Relaxed point defects in Sr4Ti3Zr3O16 (C2)

Each is one defect in a periodic cell, named by the atoms that it adds and removes. Nearby atoms may have rearranged, and its site needn't be the most stable one. Unless it was free, the lattice is the bulk crystal's, which may come from another functional.

Zr in place of one O atom (O79Sr20Ti15Zr16, charge +2), loosely relaxed in r2SCAN:
130
Lattice="-8.4307 2.8194 0.02 -2.8102 -8.4583 0.0067 -0.0513 2.8194 21.2728" pbc="T T T"
O -4.222 -4.332 0.039
O -4.2 -1.513 0.036
O -7.021 1.312 0.036
O -4.223 1.299 0.014
O -9.845 -4.348 0.074
O -7.019 -4.33 0.052
O -5.622 -5.804 1.948
Sr -8.441 -5.648 1.891
Sr -2.817 -5.648 1.858
Sr -5.638 -2.812 1.881
Sr -8.441 -0.016 1.892
Sr -2.833 -0.011 1.888
O -8.432 -2.878 1.964
O -2.723 -2.913 1.953
O -5.64 -0.124 1.952
O -8.523 2.654 1.972
O -4.216 -4.346 3.742
Ti -5.634 -5.621 3.826
O -9.852 -4.341 3.777
Ti -8.457 -2.835 3.837
O -4.209 -1.523 3.843
O -7.013 -4.325 3.857
Ti -2.849 -2.833 3.85
O -7.049 -1.521 3.925
Ti -5.638 0.008 3.863
O -7.036 1.295 3.903
O -4.225 1.341 3.874
Ti -8.459 2.806 3.852
O -4.231 -7.171 3.957
O -9.821 -1.512 3.977
O -1.437 -1.522 4.002
Sr -8.424 -5.689 5.642
Sr -2.819 -5.724 5.565
Sr -5.659 -2.825 5.612
Sr -8.428 -0.051 5.644
Sr -2.884 -0.05 5.65
O -5.511 -0.101 5.79
O -5.55 -5.546 5.888
O -8.47 -3.108 5.863
O -3.079 -3.062 5.863
O -8.263 2.788 5.871
O -1.556 -1.511 7.366
O -7.096 -1.306 7.393
O -4.241 1.372 7.526
O -3.706 -4.868 7.89
Zr -2.831 -2.933 7.923
Zr -8.28 -2.819 7.872
Zr -5.609 -0.063 7.942
Zr -8.524 2.596 7.889
Zr -5.635 -5.759 7.951
O -6.819 -4.132 8.421
O -4.382 -1.667 8.402
O -7.077 1.316 8.44
O -9.665 -1.35 8.505
O -1.579 1.123 8.519
Zr -2.45 -6.098 9.014
O -8.736 -3.082 10.034
O -2.83 -2.862 10.127
O -5.565 0.013 10.088
O -8.253 3.049 10.059
O -5.701 -5.714 10.161
Zr -7.086 -4.269 10.632
Zr -4.283 -1.493 10.637
Zr -6.994 1.426 10.613
Zr -9.834 -1.32 10.769
Zr -1.569 1.338 10.772
O -5.758 -2.808 11.138
O -2.87 -5.649 11.153
O -2.813 -0.182 11.19
O -8.353 0.006 11.164
O -5.572 2.731 11.175
O -7.06 -4.259 12.809
O -4.261 -1.491 12.814
O -7.069 1.444 12.823
O -9.834 -1.406 12.892
O -1.457 1.35 12.905
Zr -2.834 -5.672 13.325
Zr -5.672 -2.868 13.343
Zr -5.634 2.782 13.343
Zr -2.876 -0.098 13.361
Zr -8.41 0.006 13.363
O -4.213 -4.242 13.73
O -9.809 -4.207 13.757
O -7.001 -1.393 13.785
O -1.397 -1.425 13.78
O -4.215 1.384 13.769
O -2.9 -5.747 15.468
O -5.724 -2.968 15.482
O -2.948 -0.173 15.49
O -8.477 -0.08 15.501
O -5.73 2.695 15.488
Sr -8.461 -2.808 15.575
Sr -2.831 -2.844 15.564
Sr -5.646 -0.004 15.602
Sr -8.449 2.831 15.567
Sr -2.822 2.804 15.559
Ti -2.856 -5.614 17.389
O -7.078 -4.342 17.408
O -4.255 -4.334 17.448
Ti -5.676 -2.803 17.4
O -9.888 -1.513 17.384
O -7.061 -1.508 17.447
O -4.274 -1.536 17.411
O -1.441 -1.507 17.449
Ti -8.477 0.031 17.409
Ti -2.862 0.012 17.399
O -7.076 1.304 17.442
O -4.251 1.313 17.444
O -1.458 1.293 17.372
Ti -5.668 2.846 17.404
O -7.063 4.139 17.449
O -2.847 -5.746 19.347
Sr -2.875 -2.816 19.337
O -2.888 -0.126 19.349
Sr -8.484 2.832 19.347
Sr -2.874 2.826 19.341
O -5.69 -2.939 19.365
Sr -8.491 -2.815 19.354
O -8.503 -0.159 19.37
Sr -5.671 0.009 19.353
O -5.671 2.708 19.362
Ti -2.882 -5.616 21.249
O -1.453 1.299 21.231
O -4.256 -4.328 21.28
Ti -5.684 -2.79 21.262
Ti -8.493 0.03 21.254
Ti -2.865 0.031 21.254
O -9.883 1.301 21.283
O -7.085 1.3 21.267
Ti -5.684 2.855 21.265

Zr in place of one O atom (O79Sr20Ti15Zr16, charge +4, atomic moments summing to 1.2 μB), loosely relaxed in r2SCAN:
130
Lattice="-8.4307 2.8194 0.02 -2.8102 -8.4583 0.0067 -0.0513 2.8194 21.2728" pbc="T T T"
O -4.234 -4.319 0.027
O -7.03 1.323 0.042
O -9.856 -4.331 0.093
O -7.028 -4.32 0.07
O -4.207 -1.5 0.054
O -4.239 1.309 0.068
Sr -2.821 -5.628 1.842
Sr -8.44 -5.65 1.86
Sr -5.643 -2.808 1.864
Sr -8.44 -0.002 1.867
Sr -2.83 0.007 1.852
O -5.59 -5.771 1.953
O -2.735 -2.911 1.963
O -8.429 -2.82 1.973
O -5.727 -0.164 1.964
O -8.531 2.692 1.973
Ti -5.634 -5.617 3.797
O -9.848 -4.322 3.755
Ti -8.461 -2.837 3.814
Ti -2.811 -2.795 3.815
Ti -5.644 -0.009 3.836
O -4.245 1.303 3.821
Ti -8.439 2.832 3.803
O -7.036 -4.318 3.857
O -4.225 -4.318 3.854
O -4.218 -1.497 3.858
O -7.056 1.318 3.903
O -4.219 -7.14 3.968
O -7.057 -1.555 4.008
O -9.826 -1.493 4.002
O -1.394 -1.482 3.992
Sr -8.431 -5.728 5.55
Sr -2.831 -5.671 5.558
Sr -5.605 -2.89 5.631
Sr -8.385 -0.055 5.632
Sr -2.861 -0.026 5.573
O -5.729 -5.664 5.825
O -2.93 -2.841 5.831
O -5.644 -0.046 5.831
O -8.629 -3.177 5.973
O -8.147 2.981 5.969
O -7.037 -1.522 7.522
O -1.29 -1.449 7.486
O -4.255 -4.303 7.637
O -4.003 1.023 7.584
Zr -5.81 -5.8 7.834
Zr -2.772 -2.732 7.817
Zr -8.372 -2.859 7.94
Zr -5.622 -0.09 7.942
Zr -8.4 2.732 7.94
O -9.903 -1.526 8.323
O -7.289 -4.543 8.432
O -1.311 1.423 8.352
O -6.817 1.528 8.411
O -4.24 -1.551 8.469
Zr -3.267 -5.237 9.178
O -5.355 -5.633 10.055
O -2.88 -3.18 10.067
O -8.348 -2.86 10.141
O -5.692 -0.183 10.108
O -8.423 2.721 10.131
Zr -6.994 -4.358 10.642
Zr -4.266 -1.588 10.621
Zr -6.942 1.347 10.651
Zr -1.434 1.118 10.816
Zr -9.634 -1.474 10.873
O -5.61 -2.968 11.146
O -2.871 -0.183 11.143
O -2.739 -5.8 11.157
O -8.435 0.049 11.196
O -5.502 2.664 11.15
O -7.073 -4.262 12.79
O -4.273 -1.493 12.807
O -7 1.381 12.819
O -9.789 -1.477 12.922
O -1.416 1.266 12.86
Zr -2.839 -5.716 13.356
Zr -5.665 -2.89 13.351
Zr -2.907 -0.116 13.389
Zr -8.402 0.016 13.405
Zr -5.62 2.773 13.364
O -4.209 -4.279 13.71
O -9.812 -4.249 13.773
O -7.013 -1.428 13.771
O -1.414 -1.442 13.764
O -4.153 1.425 13.777
O -2.919 -5.776 15.461
O -5.685 -2.964 15.479
O -2.96 -0.195 15.488
O -8.444 -0.044 15.502
O -5.731 2.664 15.489
Sr -2.847 -2.852 15.587
Sr -8.451 -2.812 15.576
Sr -5.656 -0.014 15.621
Sr -8.449 2.81 15.598
Sr -2.825 2.803 15.593
Ti -2.854 -5.615 17.386
O -7.079 -4.34 17.385
Ti -5.677 -2.801 17.399
O -9.889 -1.517 17.351
O -7.06 -1.508 17.433
O -4.277 -1.536 17.43
Ti -8.477 0.034 17.421
Ti -2.867 0.013 17.401
O -4.251 1.312 17.441
O -1.464 1.288 17.377
Ti -5.668 2.846 17.399
O -7.06 4.138 17.442
O -4.248 -4.334 17.457
O -1.443 -1.509 17.452
O -7.081 1.308 17.475
O -2.833 -5.741 19.344
Sr -8.489 -2.819 19.344
Sr -2.876 -2.809 19.336
Sr -5.672 0.017 19.349
Sr -8.483 2.84 19.347
Sr -2.88 2.833 19.337
O -5.723 -2.943 19.368
O -8.524 -0.182 19.367
O -2.894 -0.109 19.353
O -5.647 2.737 19.368
Ti -2.882 -5.596 21.226
Ti -5.689 -2.774 21.244
Ti -8.5 0.042 21.237
Ti -2.87 0.046 21.231
O -7.098 1.305 21.23
O -1.466 1.314 21.245
O -4.262 -4.317 21.267
O -9.89 1.315 21.278
Ti -5.694 2.862 21.252

Zr in place of one O atom (O79Sr20Ti15Zr16, charge +6), loosely relaxed in r2SCAN:
130
Lattice="-8.4307 2.8194 0.02 -2.8102 -8.4583 0.0067 -0.0513 2.8194 21.2728" pbc="T T T"
O -4.229 -7.126 0.035
O -7.051 -4.309 0.036
O -4.254 -4.302 0.046
O -7.053 1.333 0.016
O -4.259 1.321 0.035
O -9.877 -4.327 0.078
O -4.228 -1.487 0.068
Sr -8.449 -5.667 1.839
Sr -2.855 -5.623 1.809
Sr -5.646 -2.799 1.834
Sr -8.451 -0.026 1.822
Sr -2.861 0.008 1.835
O -5.673 -5.744 1.963
O -8.452 -2.874 1.959
O -2.711 -2.886 1.969
O -5.718 -0.082 1.98
O -8.516 2.655 1.989
Ti -8.474 -2.876 3.741
Ti -5.651 -5.624 3.794
O -4.249 -4.303 3.755
Ti -2.845 -2.833 3.796
O -4.208 -1.49 3.839
Ti -5.635 0.023 3.842
Ti -8.463 2.788 3.771
O -4.241 -7.159 3.947
O -9.86 -4.346 3.855
O -4.239 1.358 3.875
O -7.074 -4.309 3.953
O -7.072 -1.557 3.984
O -9.837 -1.526 3.987
O -7.065 1.333 3.995
O -1.416 -1.499 4.072
Sr -2.858 -5.703 5.496
Sr -5.613 -2.845 5.537
Sr -8.429 -0.125 5.541
Sr -8.455 -5.697 5.646
Sr -2.881 -0.044 5.56
O -5.475 -0.054 5.819
O -5.542 -5.525 5.915
O -3.111 -3.062 5.905
O -8.226 3.032 6.227
O -8.729 -3.21 6.275
O -7.121 -1.116 7.445
O -1.337 -1.901 7.463
O -3.88 1.131 7.598
Zr -5.553 -5.765 7.916
O -3.588 -5.017 7.924
Zr -2.921 -3.05 7.897
Zr -5.47 -0.008 7.911
Zr -8.027 -2.671 8
Zr -8.591 2.322 7.988
O -6.712 -4.152 8.436
O -4.415 -1.756 8.377
O -6.758 1.58 8.413
O -9.756 -1.598 8.611
O -1.322 1.153 8.564
Zr -10.759 -3.411 9.148
O -8.729 -3.268 9.993
O -5.681 -5.845 10.149
O -2.775 -2.854 10.111
O -5.543 -0.043 10.063
O -8.149 3.041 10.074
Zr -4.318 -1.569 10.635
Zr -6.85 1.411 10.649
Zr -6.999 -4.374 10.673
Zr -9.752 -1.204 10.782
Zr -1.648 1.176 10.8
O -2.902 -5.627 10.857
O -5.751 -2.857 11.127
O -8.324 0.046 11.094
O -2.799 -0.29 11.167
O -5.471 2.659 11.228
O -7.033 -4.282 12.812
O -9.877 -1.396 12.786
O -4.343 -1.417 12.792
O -7.015 1.388 12.818
O -1.465 1.384 12.802
Zr -2.862 -5.661 13.36
Zr -5.698 -2.852 13.369
Zr -2.922 -0.094 13.4
Zr -8.42 0.029 13.394
Zr -5.637 2.796 13.39
O -9.809 -4.172 13.676
O -4.181 -4.179 13.682
O -1.399 -1.385 13.711
O -7.087 -1.433 13.774
O -4.168 1.441 13.798
O -2.928 -5.752 15.41
O -5.718 -2.937 15.474
O -2.962 -0.193 15.477
O -8.498 -0.026 15.474
O -5.775 2.723 15.484
Sr -8.474 -2.806 15.59
Sr -2.874 -2.823 15.596
Sr -5.677 0.012 15.616
Sr -8.478 2.825 15.599
Sr -2.857 2.837 15.591
O -9.916 -1.498 17.339
Ti -2.88 -5.59 17.369
O -7.109 -4.313 17.397
O -4.268 -4.311 17.421
Ti -5.703 -2.769 17.393
O -7.086 -1.482 17.428
O -4.304 -1.503 17.42
O -1.465 -1.483 17.448
Ti -2.892 0.043 17.388
Ti -8.504 0.059 17.393
O -7.108 1.327 17.442
O -4.273 1.34 17.411
O -1.487 1.319 17.352
Ti -5.697 2.872 17.4
O -7.093 4.162 17.447
O -2.88 -5.699 19.325
Sr -8.509 -2.804 19.328
Sr -2.907 -2.786 19.319
O -8.544 -0.152 19.345
O -2.921 -0.08 19.346
Sr -5.693 0.032 19.333
Sr -8.512 2.854 19.326
Sr -2.902 2.852 19.323
O -5.71 -2.927 19.362
O -5.68 2.723 19.361
Ti -2.904 -5.59 21.191
Ti -5.714 -2.763 21.23
Ti -8.524 0.04 21.188
Ti -2.889 0.06 21.215
O -1.484 1.331 21.236
Ti -5.714 2.873 21.234
O -9.909 1.322 21.277
O -7.123 1.316 21.263

Zr in place of one O atom (O79Sr20Ti15Zr16, charge +3, atomic moments summing to 0.4 μB), loosely relaxed in r2SCAN:
130
Lattice="-8.4307 2.8194 0.02 -2.8102 -8.4583 0.0067 -0.0513 2.8194 21.2728" pbc="T T T"
O -4.21 -7.142 0.022
O -4.206 -1.506 0.049
O -7.03 1.317 0.043
O -4.234 1.306 0.025
O -9.856 -4.343 0.093
O -7.029 -4.325 0.058
O -4.232 -4.321 0.054
Sr -2.827 -5.633 1.845
Sr -8.44 -5.654 1.881
Sr -5.639 -2.806 1.871
Sr -8.444 -0.018 1.88
Sr -2.841 -0.002 1.877
O -5.64 -5.791 1.955
O -8.435 -2.874 1.976
O -2.716 -2.896 1.967
O -5.662 -0.119 1.965
O -8.534 2.645 1.991
O -4.225 -4.339 3.739
Ti -5.64 -5.621 3.816
O -9.863 -4.344 3.788
Ti -8.466 -2.844 3.82
Ti -2.844 -2.824 3.839
Ti -8.457 2.813 3.831
O -7.032 -4.323 3.894
O -4.21 -1.514 3.852
Ti -5.64 0.013 3.86
O -7.047 1.303 3.934
O -4.226 1.34 3.876
O -4.238 -7.173 3.956
O -9.822 -1.512 3.982
O -7.056 -1.537 3.957
O -1.434 -1.518 4.051
Sr -2.854 -5.694 5.522
Sr -8.41 -5.721 5.632
Sr -5.644 -2.834 5.604
Sr -8.42 -0.068 5.629
Sr -2.886 -0.044 5.641
O -5.506 -0.096 5.792
O -5.531 -5.543 5.89
O -8.563 -3.133 5.935
O -3.094 -3.085 5.875
O -8.236 2.879 5.952
O -1.534 -1.584 7.362
O -7.056 -1.308 7.388
O -4.22 1.377 7.523
Zr -5.618 -5.759 7.944
O -3.647 -4.937 7.894
Zr -2.854 -2.976 7.921
Zr -8.221 -2.766 7.89
Zr -5.571 -0.05 7.939
Zr -8.58 2.518 7.897
O -6.805 -4.138 8.409
O -4.36 -1.666 8.391
O -7.039 1.336 8.423
O -9.655 -1.367 8.511
O -1.564 1.1 8.51
Zr -10.828 -3.333 9.062
O -8.715 -3.106 10.027
O -5.68 -5.724 10.149
O -2.835 -2.894 10.121
O -5.556 0.001 10.08
O -8.243 3.032 10.05
Zr -7.06 -4.288 10.64
Zr -4.274 -1.509 10.64
Zr -6.977 1.411 10.62
Zr -9.819 -1.332 10.76
Zr -1.567 1.317 10.771
O -2.868 -5.655 11.115
O -5.753 -2.811 11.134
O -2.798 -0.203 11.184
O -8.354 -0.003 11.152
O -5.56 2.72 11.168
O -7.055 -4.265 12.804
O -4.267 -1.482 12.809
O -7.065 1.436 12.812
O -9.837 -1.407 12.873
O -1.462 1.356 12.887
Zr -2.841 -5.671 13.317
Zr -5.676 -2.863 13.341
Zr -5.638 2.784 13.342
Zr -2.878 -0.092 13.361
Zr -8.414 0.008 13.363
O -9.816 -4.206 13.744
O -4.211 -4.234 13.722
O -7.01 -1.396 13.784
O -1.401 -1.423 13.775
O -4.219 1.386 13.769
O -2.904 -5.744 15.456
O -5.721 -2.961 15.48
O -2.94 -0.161 15.49
O -8.48 -0.071 15.499
O -5.731 2.705 15.486
Sr -8.462 -2.805 15.573
Sr -2.834 -2.835 15.565
Sr -5.649 0.005 15.601
Sr -8.452 2.833 15.569
Sr -2.828 2.811 15.558
Ti -2.859 -5.605 17.377
O -7.083 -4.334 17.41
O -4.256 -4.327 17.446
Ti -5.678 -2.794 17.393
O -9.893 -1.508 17.379
O -7.063 -1.501 17.447
O -4.277 -1.526 17.408
Ti -8.479 0.039 17.403
Ti -2.865 0.023 17.394
O -7.081 1.31 17.444
O -4.253 1.321 17.442
O -1.461 1.301 17.378
Ti -5.672 2.854 17.399
O -7.066 4.147 17.448
O -1.442 -1.499 17.452
O -2.849 -5.731 19.35
Sr -8.493 -2.811 19.347
Sr -2.879 -2.806 19.332
Sr -5.675 0.018 19.348
Sr -8.486 2.84 19.343
Sr -2.879 2.836 19.336
O -5.691 -2.929 19.369
O -8.513 -0.156 19.373
O -2.898 -0.119 19.356
O -5.677 2.714 19.367
Ti -2.888 -5.608 21.234
Ti -8.501 0.034 21.242
Ti -2.87 0.042 21.243
O -1.463 1.307 21.236
Ti -5.692 -2.78 21.254
O -9.89 1.306 21.293
O -7.097 1.304 21.276
Ti -5.693 2.862 21.257

Zr in place of one O atom (O79Sr20Ti15Zr16, charge +5, atomic moments summing to 0.8 μB), loosely relaxed in r2SCAN:
130
Lattice="-8.4307 2.8194 0.02 -2.8102 -8.4583 0.0067 -0.0513 2.8194 21.2728" pbc="T T T"
O -9.853 -4.306 0.045
O -4.235 -4.308 0.021
O -4.225 1.328 0.038
O -4.219 -7.111 0.066
O -4.186 -1.495 0.059
Sr -8.452 -5.681 1.815
Sr -2.855 -5.624 1.798
Sr -5.583 -2.807 1.803
Sr -8.419 0.039 1.815
Sr -2.829 0.017 1.844
O -8.424 -2.885 1.927
O -5.662 -0.112 1.95
O -5.727 -5.644 1.976
O -2.705 -2.972 1.97
O -8.421 2.732 1.977
Ti -8.424 -2.842 3.683
Ti -5.649 -5.617 3.808
O -4.24 -4.313 3.797
Ti -2.808 -2.812 3.809
O -4.173 -1.497 3.843
Ti -5.638 0.008 3.811
Ti -8.435 2.849 3.809
O -4.232 -7.121 3.892
O -1.412 -1.501 3.932
O -7.013 1.329 3.892
O -4.214 1.356 3.871
O -9.809 -4.282 3.958
O -7.039 -1.53 3.96
O -7.091 -4.261 4.116
O -9.763 -1.545 4.121
Sr -2.917 -5.668 5.538
Sr -5.531 -2.829 5.567
Sr -8.414 0.018 5.59
Sr -2.852 -0.048 5.607
Sr -8.42 -5.804 5.658
O -5.527 -0.039 5.792
O -8.371 2.747 5.836
O -5.533 -5.614 5.928
O -3.003 -3.01 5.895
O -7.121 -1.525 7.169
O -9.647 -4.062 7.43
O -1.438 -1.566 7.515
O -4.147 1.224 7.623
Zr -8.468 2.567 7.814
O -3.674 -4.871 7.933
Zr -2.831 -2.933 7.936
Zr -5.609 -0.13 7.868
Zr -5.618 -5.809 7.957
Zr -8.171 -2.818 8.162
O -4.431 -1.745 8.365
O -7.036 1.275 8.354
O -6.782 -4.209 8.504
O -1.409 1.17 8.455
O -9.682 -1.417 8.579
Zr -10.828 -3.272 9.058
O -5.619 -0.065 10.035
O -8.156 3.076 10
O -2.832 -2.868 10.132
O -5.612 -5.82 10.178
O -8.637 -3.043 10.156
Zr -4.306 -1.518 10.637
Zr -6.949 1.403 10.59
Zr -6.964 -4.391 10.72
Zr -9.815 -1.258 10.834
Zr -1.522 1.209 10.794
O -2.863 -5.657 11.075
O -5.724 -2.853 11.144
O -8.383 0.055 11.138
O -2.804 -0.221 11.161
O -5.537 2.687 11.16
O -6.997 -4.331 12.837
O -4.299 -1.448 12.792
O -7.059 1.434 12.774
O -9.873 -1.364 12.886
O -1.452 1.34 12.852
Zr -2.852 -5.665 13.31
Zr -5.675 -2.85 13.345
Zr -5.655 2.782 13.35
Zr -2.9 -0.084 13.366
Zr -8.409 0.041 13.373
O -9.797 -4.174 13.697
O -4.207 -4.223 13.718
O -7.07 -1.435 13.74
O -1.423 -1.417 13.757
O -4.233 1.384 13.778
O -2.912 -5.763 15.426
O -5.691 -2.895 15.461
Sr -8.464 -2.795 15.549
O -2.93 -0.142 15.473
O -8.418 -0.002 15.471
O -5.769 2.713 15.468
Sr -2.837 2.833 15.535
Sr -2.848 -2.818 15.551
Sr -5.656 0.013 15.594
Sr -8.469 2.844 15.565
Ti -2.864 -5.583 17.336
O -9.892 -1.485 17.315
O -7.083 -4.307 17.355
O -4.252 -4.301 17.398
Ti -5.677 -2.768 17.363
O -7.06 -1.478 17.433
O -4.275 -1.494 17.41
O -1.439 -1.474 17.419
Ti -8.475 0.069 17.365
Ti -2.863 0.05 17.364
O -4.249 1.346 17.407
O -1.462 1.328 17.363
Ti -5.673 2.874 17.366
O -7.065 4.17 17.449
O -7.078 1.339 17.456
O -2.878 -5.68 19.328
O -5.684 -2.942 19.345
Sr -8.497 -2.798 19.294
Sr -2.881 -2.784 19.288
O -8.537 -0.137 19.322
O -2.877 -0.075 19.343
Sr -5.655 0.035 19.307
O -5.624 2.739 19.344
Sr -8.483 2.872 19.305
Sr -2.872 2.851 19.294
Ti -2.881 -5.571 21.196
Ti -5.706 -2.763 21.203
Ti -8.495 0.047 21.151
Ti -2.847 0.048 21.208
O -7.088 1.32 21.234
Ti -5.678 2.867 21.208
O -7.089 -1.481 21.258
O -9.875 1.329 21.265
O -1.452 1.336 21.272
O -7.067 4.157 21.275

Zr in place of one Sr atom (O80Sr19Ti15Zr16, charge +2), loosely relaxed in r2SCAN:
130
Lattice="-8.4307 2.8194 0.02 -2.8102 -8.4583 0.0067 -0.0513 2.8194 21.2728" pbc="T T T"
O -4.177 -4.377 0.038
Ti -8.419 -2.823 0.024
O -6.994 -1.557 0.031
O -1.377 -1.568 0.039
O -9.815 -4.38 0.09
O -4.157 -1.562 0.052
O -6.987 1.267 0.136
O -4.182 1.266 0.078
O -6.969 -4.374 0.177
Sr -8.431 -5.704 1.889
Sr -2.762 -5.701 1.946
Sr -5.644 -2.864 1.911
Sr -2.805 -0.083 1.857
Sr -8.407 -0.027 1.896
O -5.377 -5.894 2
O -2.711 -3.026 2.029
O -8.469 -2.842 2.019
O -5.526 -0.236 1.978
O -0.123 -0.055 2.008
Ti -5.649 -5.699 3.816
O -9.64 -4.509 3.807
O -6.909 -4.376 3.781
O -6.962 1.248 3.763
Ti -2.815 -2.8 3.874
O -7.075 -1.51 3.931
Ti -5.699 -0.086 3.859
O -4.097 1.286 3.897
O -4.183 -4.321 4.023
Ti -8.486 -2.921 3.951
O -4.19 -1.571 3.985
O -1.408 -1.522 3.972
Ti -8.346 2.837 3.952
O -9.985 -1.814 4.237
O -3.885 -6.973 4.267
Sr -8.391 -5.768 5.667
Zr -3.279 -5.252 5.742
Sr -8.466 0.011 5.748
Sr -2.904 0.014 5.74
O -8.153 -3.231 5.838
Sr -5.723 -2.782 5.768
O -5.616 -0.095 5.809
O -8.095 2.467 5.837
O -5.405 -5.748 5.872
O -2.722 -3.16 5.889
O -10.505 -3.631 7.121
O -4.124 -4.39 7.503
O -7.197 -1.393 7.528
O -1.509 -1.306 7.471
O -4.272 1.382 7.488
Zr -8.575 -2.831 7.863
Zr -8.486 2.9 7.855
Zr -5.719 -5.697 8.025
Zr -2.799 -2.788 8.008
Zr -5.715 -0.011 7.951
O -7.191 -4.292 8.383
O -4.348 -1.496 8.373
O -7.011 1.551 8.375
O -9.758 -1.266 8.498
O -1.596 1.285 8.475
O -8.604 -2.935 10.042
O -8.418 2.886 10.048
O -5.667 -5.605 10.123
O -2.893 -2.84 10.12
O -5.697 0.002 10.07
Zr -7.126 -4.229 10.623
Zr -9.876 -1.433 10.649
Zr -4.304 -1.42 10.621
Zr -7.094 1.428 10.609
Zr -1.457 1.381 10.621
O -2.89 -5.632 11.14
O -5.742 -2.794 11.123
O -8.48 -0.006 11.138
O -2.877 -0.016 11.123
O -5.653 2.776 11.147
O -7.071 -4.254 12.808
O -9.806 -1.495 12.832
O -4.247 -1.46 12.781
O -1.393 1.32 12.814
O -7.062 1.387 12.8
Zr -2.828 -5.693 13.29
Zr -5.649 -2.869 13.292
Zr -2.835 -0.062 13.284
Zr -8.442 -0.044 13.306
Zr -5.641 2.765 13.306
O -4.207 -4.253 13.717
O -1.422 -1.466 13.736
O -4.19 1.392 13.746
O -9.824 -4.257 13.786
O -6.995 -1.415 13.78
O -2.907 -5.748 15.481
O -5.677 -2.966 15.477
Sr -8.449 -2.826 15.549
Sr -2.82 -2.847 15.544
O -8.499 -0.099 15.497
O -2.891 -0.145 15.476
O -5.709 2.654 15.485
Sr -8.441 2.802 15.546
Sr -2.81 2.801 15.542
Sr -5.634 -0.018 15.561
Ti -2.846 -5.64 17.391
O -7.059 -4.365 17.396
Ti -5.662 -2.818 17.376
O -4.251 -1.552 17.412
O -9.874 -1.541 17.414
O -7.048 -1.526 17.42
Ti -8.466 0.001 17.404
Ti -2.849 -0.002 17.375
O -7.061 1.278 17.45
O -1.443 1.272 17.395
Ti -5.661 2.821 17.378
O -7.044 4.112 17.432
O -4.243 -4.352 17.503
O -1.426 -1.53 17.473
O -4.24 1.289 17.458
Sr -2.835 -2.851 19.338
Sr -5.66 -0.019 19.347
Sr -2.856 2.793 19.328
O -11.222 -3.008 19.393
O -5.721 -2.913 19.383
Sr -8.471 -2.843 19.354
O -8.437 -0.204 19.397
O -2.854 -0.138 19.367
O -5.647 2.712 19.386
Sr -8.46 2.798 19.351
O -4.239 -4.375 21.197
Ti -2.842 -0.032 21.238
Ti -5.637 -2.831 21.256
O -9.846 1.274 21.276
Ti -5.65 2.807 21.275
Ti -0.053 2.817 21.267
